Relaxed structures: Pm-3m ScAl3(110) on P3221 SiO2(01-11)

4 cells of ScAl3(110) on 3 of SiO2(01-11), with [1-1-1] along [1-213]; the film is strained by +3.5% and +2.7% in the plane and −1.1% along its normal. The learned potential PET-MAD placed the film on the substrate, for up to three pairs of terminations. DFT then relaxed up to 6 Å on each side of the interface, with the rest of the substrate held and the rest of the film rigid, and the same atoms of each slab alone.

The interface (48 Al, 108 O, 16 Sc and 54 Si atoms), relaxed in r2SCAN+rVV10:
226
Lattice="-2.437 6.8404 0 -12.185 -6.8404 0 0 0 44.8" pbc="T T F"
O -13.514 -1.362 7.237
O -8.64 -1.362 7.237
O -3.766 -1.362 7.237
O -10.377 -3.368 8.037
O -7.94 3.472 8.037
O -3.065 3.472 8.037
Si -9.454 -2.025 8.352
Si -4.58 -2.025 8.352
Si -2.143 4.815 8.352
O -12.298 -5.225 8.502
O -9.861 1.616 8.502
O -4.987 1.616 8.502
Si -10.875 -4.575 8.922
Si -8.438 2.265 8.922
Si -3.564 2.265 8.922
O -10.539 -0.976 9.141
O -5.665 -0.976 9.141
O -12.319 0.99 9.05
O -7.445 0.99 9.05
O -2.571 0.99 9.05
O -3.228 5.864 9.141
Si -10.815 0.562 9.207
Si -5.941 0.562 9.207
Si -1.067 0.562 9.207
O -13.479 -2.534 9.709
O -8.605 -2.534 9.709
O -6.168 4.306 9.709
O -11.085 -4.132 10.482
O -8.648 2.708 10.482
O -3.774 2.708 10.482
Si -13.465 -2.137 11.241
Si -8.591 -2.137 11.241
O -10.47 0.84 11.153
O -5.596 0.84 11.153
O -0.722 0.84 11.153
Si -6.154 4.703 11.241
O -12.473 -0.868 11.524
O -7.599 -0.867 11.524
O -2.725 -0.868 11.524
Si -12.012 -4.604 11.675
Si -9.575 2.236 11.675
Si -4.701 2.236 11.675
O -10.006 -1.704 11.876
O -5.132 -1.704 11.876
O -2.695 5.136 11.876
O -13.042 -3.454 12.104
O -8.168 -3.454 12.104
Si -11.025 -0.511 12.095
Si -6.151 -0.511 12.095
Si -1.277 -0.511 12.095
O -5.731 3.386 12.104
O -11.078 -4.918 12.93
O -8.641 1.922 12.93
O -3.767 1.922 12.93
O -11.078 -0.194 13.671
O -6.204 -0.194 13.671
O -1.33 -0.194 13.671
Si -11.053 -4.657 14.526
Si -8.616 2.183 14.526
Si -3.742 2.183 14.526
O -12.947 -1.725 14.674
O -8.073 -1.725 14.674
O -3.199 -1.725 14.674
O -10.093 -3.396 14.846
O -7.656 3.445 14.846
O -2.782 3.444 14.846
Si -12.012 -0.438 14.961
Si -7.138 -0.438 14.961
Si -2.264 -0.438 14.961
O -12.53 -4.321 15.076
O -10.093 2.519 15.076
O -5.219 2.519 15.076
O -12.947 0.849 15.248
O -8.073 0.849 15.248
O -3.199 0.849 15.248
Si -13.49 -3.06 15.397
Si -8.616 -3.06 15.397
Si -6.179 3.78 15.397
O -11.078 -0.683 16.252
O -6.204 -0.683 16.252
O -1.33 -0.683 16.252
O -13.515 -2.799 16.992
O -8.641 -2.799 16.992
O -6.204 4.042 16.992
Si -11.053 -0.421 17.847
Si -6.179 -0.421 17.847
Si -1.305 -0.421 17.847
O -10.51 -4.33 17.995
O -8.073 2.51 17.995
O -3.199 2.51 17.995
O -10.093 0.84 18.168
O -5.219 0.84 18.168
O -0.345 0.84 18.168
Si -9.575 -3.043 18.283
Si -7.138 3.797 18.283
Si -2.264 3.797 18.283
O -12.53 -0.085 18.398
O -7.656 -0.085 18.398
O -2.782 -0.085 18.398
O -10.51 -1.756 18.57
O -5.636 -1.756 18.57
O -3.199 5.085 18.57
Si -11.053 -5.665 18.718
Si -8.616 1.176 18.718
Si -3.742 1.176 18.718
O -8.641 -3.287 19.573
O -6.204 3.553 19.573
O -1.33 3.553 19.573
O -11.078 -5.403 20.314
O -8.641 1.437 20.314
O -3.767 1.437 20.314
Si -8.603 -3.082 21.179
Si -13.477 -2.98 21.165
O -5.754 -0.083 21.242
Si -6.159 3.843 21.169
O -0.724 -0.038 21.285
O -5.183 5.103 21.432
O -7.68 -1.804 21.513
O -12.478 -1.739 21.481
Si -4.77 1.168 21.549
Si -12 -5.59 21.628
O -10.39 -0.154 21.562
O -5.198 -2.643 21.718
Si -9.474 1.172 21.664
O -2.752 4.225 21.728
O -10.083 -2.782 21.753
O -8.017 -4.401 21.897
O -12.936 -4.306 21.894
O -5.635 2.491 21.864
Si -6.205 -1.419 22.03
Si -3.73 5.482 22.015
Si -11.018 -1.52 22.142
O -3.87 0.773 22.809
O -8.367 1.01 22.84
O -11.106 -5.753 22.978
O -6.247 -1.175 23.636
O -3.759 5.857 23.585
O -11.133 -1.449 23.758
O -5.555 4.151 24.328
Si -3.83 1.138 24.379
Si -8.468 1.332 24.421
O -2.7 2.283 24.521
Si -11.005 -5.638 24.586
O -10.046 1.562 24.673
Si -4.726 5.455 24.824
O -13.041 -2.9 24.915
O -8.04 -2.637 24.945
O -5.277 1.589 24.912
O -7.62 2.609 24.898
Si -12.092 -1.609 25.043
Si -7.059 -1.343 25.012
O -10.005 -4.44 25.061
O -13.015 -0.257 25.176
O -3.346 -0.191 25.159
O -7.997 0.008 25.286
O -12.451 -5.433 25.354
Si -6.066 2.986 25.41
Si -8.423 -4.147 25.525
Si -1.496 2.58 25.577
O -3.833 5.266 26.161
O -6.138 -1.225 26.33
O -11.29 -1.744 26.449
Sc -0.327 -0.058 27.252
Sc -7.425 0.245 27.596
Al -4.985 -1.517 27.672
Sc -4.774 3.974 27.651
Sc -9.934 -2.919 27.755
Al -9.941 2.147 27.835
Al -12.283 -1.236 27.926
Al -2.388 2.166 27.857
Al -12.359 1.261 29.035
Al -4.963 1.266 28.975
Al -7.391 2.872 28.995
Al -2.512 -0.422 29.112
Al -12.236 -3.956 29.166
Al -7.475 -2.193 29.182
Al -9.825 -0.411 29.153
Al -2.419 4.655 29.178
Al -12.248 -6.485 30.491
Sc -4.985 -1.323 30.48
Al -7.412 0.42 30.531
Al -4.974 3.811 30.538
Al -9.839 -3.037 30.605
Sc -12.206 -1.324 30.637
Sc -9.864 2.111 30.613
Sc -2.529 2.106 30.607
Al -2.5 -0.482 31.936
Al -5.008 1.265 31.919
Al -7.369 2.939 31.923
Al -12.241 -3.928 31.968
Al -7.407 -2.163 31.974
Al -9.801 -0.464 31.984
Al -12.302 1.265 31.956
Al -2.531 4.679 31.966
Sc -12.268 -6.452 33.445
Sc -9.831 -3.032 33.445
Al -12.268 -1.324 33.424
Al -4.957 -1.324 33.424
Sc -7.394 0.388 33.445
Al -9.831 2.097 33.424
Al -2.519 2.097 33.424
Sc -4.957 3.808 33.445
Al -12.268 -3.888 34.855
Al -7.395 -2.175 34.86
Al -9.831 -0.467 34.855
Al -2.52 -0.467 34.855
Al -12.269 1.246 34.86
Al -4.958 1.246 34.86
Al -7.394 2.953 34.855
Al -2.521 4.666 34.86
Sc -12.267 -1.322 36.267
Sc -4.956 -1.322 36.267
Sc -9.83 2.098 36.267
Sc -2.519 2.098 36.267
Al -12.267 -6.453 36.502
Al -9.83 -3.033 36.502
Al -7.393 0.388 36.502
Al -4.956 3.808 36.502
Al -9.894 -5.548 37.616
Al -12.193 -3.934 37.612
Al -7.457 -2.128 37.616
Al -9.756 -0.514 37.612
Al -2.445 -0.514 37.612
Al -5.02 1.292 37.616
Al -7.319 2.906 37.612
Al -2.583 4.712 37.616

The strained slab of Pm-3m ScAl3(110) alone (48 Al and 16 Sc atoms), relaxed in r2SCAN+rVV10:
64
Lattice="-2.437 6.8404 0 -12.185 -6.8404 0 0 0 23.04" pbc="T T F"
Sc -12.245 -6.46 6.57
Sc -9.808 -3.04 6.57
Al -12.245 -1.33 6.571
Al -4.934 -1.33 6.571
Sc -7.371 0.38 6.57
Al -9.808 2.09 6.571
Al -2.497 2.09 6.571
Sc -4.934 3.8 6.57
Al -12.26 -3.893 7.908
Al -7.355 -2.188 7.909
Al -9.823 -0.473 7.908
Al -2.512 -0.473 7.908
Al -12.229 1.232 7.909
Al -4.918 1.232 7.909
Al -7.386 2.948 7.908
Al -2.481 4.652 7.909
Al -12.243 -6.462 9.417
Al -9.806 -3.042 9.417
Sc -12.243 -1.331 9.449
Sc -4.932 -1.331 9.449
Al -7.369 0.379 9.417
Sc -9.806 2.089 9.449
Sc -2.495 2.089 9.449
Al -4.932 3.799 9.417
Al -12.216 -3.914 10.803
Al -7.395 -2.17 10.804
Al -9.779 -0.494 10.803
Al -2.468 -0.494 10.803
Al -12.269 1.25 10.804
Al -4.958 1.25 10.804
Al -7.342 2.926 10.803
Al -2.521 4.67 10.804
Sc -12.242 -6.463 12.296
Sc -9.805 -3.042 12.296
Al -12.241 -1.334 12.274
Al -4.93 -1.334 12.274
Sc -7.367 0.378 12.296
Al -9.804 2.087 12.274
Al -2.493 2.086 12.274
Sc -4.931 3.798 12.296
Al -12.242 -3.898 13.706
Al -7.368 -2.185 13.711
Al -9.805 -0.477 13.706
Al -2.494 -0.477 13.706
Al -12.242 1.236 13.711
Al -4.931 1.235 13.711
Al -7.368 2.943 13.706
Al -2.494 4.656 13.711
Sc -12.241 -1.332 15.117
Sc -4.929 -1.332 15.117
Sc -9.803 2.088 15.117
Sc -2.493 2.088 15.117
Al -12.241 -6.463 15.353
Al -9.804 -3.043 15.353
Al -7.367 0.377 15.353
Al -4.93 3.798 15.353
Al -12.167 -3.945 16.463
Al -7.431 -2.138 16.467
Al -9.73 -0.524 16.463
Al -2.419 -0.524 16.463
Al -12.305 1.282 16.467
Al -4.994 1.282 16.467
Al -7.293 2.896 16.463
Al -2.557 4.702 16.467

The interface (48 Al, 108 O, 16 Sc and 54 Si atoms), relaxed in r2SCAN+rVV10:
226
Lattice="-2.437 6.8404 0 -12.185 -6.8404 0 0 0 44.8" pbc="T T F"
O -13.514 -1.362 7.272
O -8.64 -1.362 7.272
O -3.766 -1.362 7.272
O -10.377 -3.368 8.071
O -7.94 3.472 8.071
O -3.065 3.472 8.071
Si -9.454 -2.025 8.386
Si -4.58 -2.025 8.386
Si -2.143 4.815 8.386
O -12.298 -5.225 8.537
O -9.861 1.616 8.537
O -4.987 1.616 8.537
Si -10.875 -4.575 8.957
Si -8.438 2.265 8.957
Si -3.564 2.265 8.957
O -12.319 0.99 9.085
O -7.445 0.99 9.085
O -2.571 0.99 9.085
O -10.539 -0.976 9.175
O -5.665 -0.976 9.175
Si -10.815 0.562 9.242
Si -5.941 0.562 9.242
Si -1.067 0.562 9.242
O -3.228 5.864 9.175
O -13.479 -2.534 9.744
O -8.605 -2.534 9.744
O -6.168 4.306 9.744
O -11.085 -4.132 10.517
O -8.648 2.708 10.517
O -3.774 2.708 10.517
O -10.47 0.84 11.188
O -5.596 0.84 11.188
O -0.722 0.84 11.188
Si -13.465 -2.137 11.276
Si -8.591 -2.137 11.276
Si -6.154 4.703 11.276
O -12.473 -0.868 11.559
O -7.599 -0.867 11.559
O -2.725 -0.868 11.559
Si -12.012 -4.604 11.71
Si -9.575 2.236 11.71
Si -4.701 2.236 11.71
O -10.006 -1.704 11.91
O -5.132 -1.704 11.91
O -2.695 5.136 11.91
O -13.042 -3.454 12.138
O -8.168 -3.454 12.138
Si -11.025 -0.511 12.13
Si -6.151 -0.511 12.13
Si -1.277 -0.511 12.13
O -5.731 3.386 12.138
O -11.078 -4.918 12.965
O -8.641 1.922 12.965
O -3.767 1.922 12.965
O -11.078 -0.194 13.706
O -6.204 -0.194 13.706
O -1.33 -0.194 13.706
Si -11.053 -4.657 14.56
Si -8.616 2.183 14.56
Si -3.742 2.183 14.56
O -12.947 -1.725 14.709
O -8.073 -1.725 14.709
O -3.199 -1.725 14.709
O -10.093 -3.396 14.881
O -7.656 3.445 14.881
O -2.782 3.444 14.881
Si -12.012 -0.438 14.996
Si -7.138 -0.438 14.996
Si -2.264 -0.438 14.996
O -12.53 -4.321 15.111
O -10.093 2.519 15.111
O -5.219 2.519 15.111
O -12.947 0.849 15.283
O -8.073 0.849 15.283
O -3.199 0.849 15.283
Si -13.49 -3.06 15.432
Si -8.616 -3.06 15.432
Si -6.179 3.78 15.432
O -11.078 -0.683 16.287
O -6.204 -0.683 16.287
O -1.33 -0.683 16.287
O -13.515 -2.799 17.027
O -8.641 -2.799 17.027
O -6.204 4.042 17.027
Si -11.053 -0.421 17.882
Si -6.179 -0.421 17.882
Si -1.305 -0.421 17.882
O -10.51 -4.33 18.03
O -8.073 2.51 18.03
O -3.199 2.51 18.03
O -10.093 0.84 18.203
O -5.219 0.84 18.203
O -0.345 0.84 18.203
Si -9.575 -3.043 18.318
Si -7.138 3.797 18.318
Si -2.264 3.797 18.318
O -12.53 -0.085 18.433
O -7.656 -0.085 18.433
O -2.782 -0.085 18.433
O -10.51 -1.756 18.605
O -5.636 -1.756 18.605
O -3.199 5.085 18.605
Si -11.053 -5.665 18.753
Si -8.616 1.176 18.753
Si -3.742 1.176 18.753
O -8.641 -3.287 19.608
O -6.204 3.553 19.608
O -1.33 3.553 19.608
O -11.078 -5.403 20.349
O -8.641 1.437 20.349
O -3.767 1.437 20.349
Si -13.454 -3.01 21.194
Si -8.572 -3.001 21.193
O -0.779 -0.053 21.196
Si -6.181 3.88 21.2
O -7.643 -1.692 21.36
O -5.598 -0.03 21.38
O -12.474 -1.763 21.519
O -5.207 5.132 21.544
Si -12.026 -5.644 21.63
O -10.477 -0.077 21.732
Si -9.493 1.217 21.713
Si -4.689 1.269 21.671
O -2.77 4.167 21.669
O -10.032 -2.689 21.802
O -5.21 -2.604 21.776
O -12.926 -4.338 21.93
O -7.933 -4.285 21.915
O -5.622 2.553 21.891
Si -6.22 -1.359 22.035
Si -3.686 5.458 21.972
Si -11.044 -1.508 22.243
O -11.173 -5.976 22.947
O -8.405 1.023 22.881
O -3.825 1.126 23.032
O -3.491 5.814 23.537
O -6.459 -1.093 23.592
O -11.255 -1.619 23.851
O -9.31 -4.753 24.244
Si -10.68 -5.565 24.432
Si -8.099 1.461 24.401
O -6.651 2.155 24.461
Si -3.353 1.053 24.565
O -4.71 3.88 24.727
O -2.028 1.92 24.793
O -8.405 -2.43 24.927
O -9.216 2.462 24.908
Si -4.278 5.414 24.875
Si -7.251 -1.302 24.981
O -3.153 -0.495 24.975
O -11.742 -4.652 25.242
Si -8.324 -4.027 25.338
Si -12.048 -1.506 25.253
O -12.803 -0.075 25.284
O -8.082 0.104 25.338
O -13.335 -2.562 25.464
Si -5.636 2.802 25.556
O -4.452 1.559 25.712
Si -1.021 2.528 25.984
O -6.129 -1.543 26.06
O -3.351 5.754 26.189
O -11.163 -1.807 26.581
Al -2.027 4.793 27.136
Al -8.696 -4.858 27.61
Al -11.001 -3.344 27.61
Al -1.587 -0.053 27.64
Al -3.968 1.513 27.627
Al -8.582 0.133 27.695
Al -6.175 -1.693 27.773
Al -6.34 3.42 27.768
Al -11.156 -5.978 28.707
Sc -11.114 -0.74 28.839
Sc -1.413 2.536 28.782
Al -8.613 -2.444 28.893
Al -3.976 4.135 28.946
Al -6.265 0.87 28.955
Sc -3.829 -0.872 29.223
Sc -8.698 2.6 29.182
Al -11.179 -3.327 30.346
Al -13.59 -1.656 30.251
Al -1.357 0.025 30.424
Al -11.176 1.772 30.423
Al -6.292 -1.673 30.538
Al -8.733 0.039 30.505
Al -3.804 1.733 30.488
Al -6.24 3.394 30.538
Sc -11.143 -5.939 31.79
Al -11.165 -0.829 31.819
Al -1.369 2.623 31.814
Sc -3.804 4.301 31.849
Sc -8.724 -2.527 31.88
Al -3.805 -0.826 31.95
Sc -6.258 0.872 31.895
Al -8.722 2.579 31.943
Al -11.135 -3.391 33.344
Al -13.582 -1.673 33.348
Al -6.271 -1.673 33.348
Al -8.698 0.029 33.344
Al -1.387 0.029 33.344
Al -11.145 1.747 33.348
Al -3.834 1.747 33.348
Al -6.261 3.45 33.344
Sc -11.143 -0.821 34.712
Sc -3.832 -0.821 34.712
Sc -8.706 2.599 34.712
Sc -1.395 2.599 34.712
Al -11.141 -5.951 34.766
Al -8.704 -2.531 34.766
Al -6.267 0.889 34.766
Al -3.83 4.31 34.766
Al -11.159 -3.372 36.263
Al -13.562 -1.688 36.261
Al -6.251 -1.688 36.261
Al -8.722 0.048 36.263
Al -1.411 0.048 36.263
Al -11.125 1.732 36.261
Al -3.814 1.733 36.261
Al -6.285 3.468 36.263
Sc -11.145 -5.95 37.61
Sc -8.708 -2.53 37.61
Al -11.144 -0.819 37.602
Al -3.833 -0.819 37.602
Sc -6.271 0.89 37.61
Al -8.707 2.601 37.602
Al -1.396 2.601 37.602
Sc -3.834 4.311 37.61

The strained slab of Pm-3m ScAl3(110) alone (48 Al and 16 Sc atoms), relaxed in r2SCAN+rVV10:
64
Lattice="-2.437 6.8404 0 -12.185 -6.8404 0 0 0 23.04" pbc="T T F"
Al -11.081 -3.451 6.555
Al -13.603 -1.668 6.554
Al -6.292 -1.669 6.555
Al -8.644 -0.031 6.555
Al -1.334 -0.03 6.555
Al -11.166 1.752 6.555
Al -3.855 1.751 6.555
Al -6.207 3.39 6.555
Al -11.124 -5.98 7.667
Al -8.687 -2.56 7.668
Al -6.25 0.86 7.667
Al -3.813 4.28 7.667
Sc -11.124 -0.85 7.909
Sc -3.813 -0.85 7.909
Sc -8.687 2.57 7.909
Sc -1.376 2.571 7.909
Al -11.118 -3.422 9.32
Al -13.568 -1.697 9.319
Al -6.257 -1.698 9.32
Al -8.681 -0.002 9.32
Al -1.37 -0.002 9.32
Al -11.131 1.723 9.32
Al -3.82 1.723 9.32
Al -6.244 3.418 9.32
Sc -11.124 -5.981 10.732
Sc -8.687 -2.56 10.732
Al -11.124 -0.85 10.737
Al -3.813 -0.85 10.737
Sc -6.25 0.86 10.732
Al -8.687 2.57 10.737
Al -1.376 2.57 10.737
Sc -3.813 4.28 10.732
Al -11.119 -3.42 12.204
Al -13.566 -1.702 12.208
Al -6.255 -1.702 12.208
Al -8.681 0.001 12.204
Al -1.37 0.001 12.204
Al -11.129 1.718 12.208
Al -3.818 1.718 12.208
Al -6.244 3.421 12.204
Al -11.125 -5.98 13.626
Al -8.688 -2.559 13.626
Sc -11.126 -0.849 13.572
Sc -3.815 -0.849 13.572
Al -6.251 0.861 13.626
Sc -8.689 2.571 13.572
Sc -1.378 2.571 13.572
Al -3.814 4.281 13.626
Al -11.142 -3.401 15.123
Al -13.545 -1.716 15.121
Al -6.234 -1.716 15.121
Al -8.705 0.02 15.123
Al -1.394 0.02 15.123
Al -11.108 1.704 15.121
Al -3.797 1.704 15.121
Al -6.268 3.44 15.123
Sc -11.128 -5.979 16.47
Sc -8.691 -2.558 16.47
Al -11.127 -0.848 16.462
Al -3.816 -0.848 16.462
Sc -6.254 0.862 16.47
Al -8.69 2.572 16.462
Al -1.379 2.572 16.462
Sc -3.817 4.282 16.47
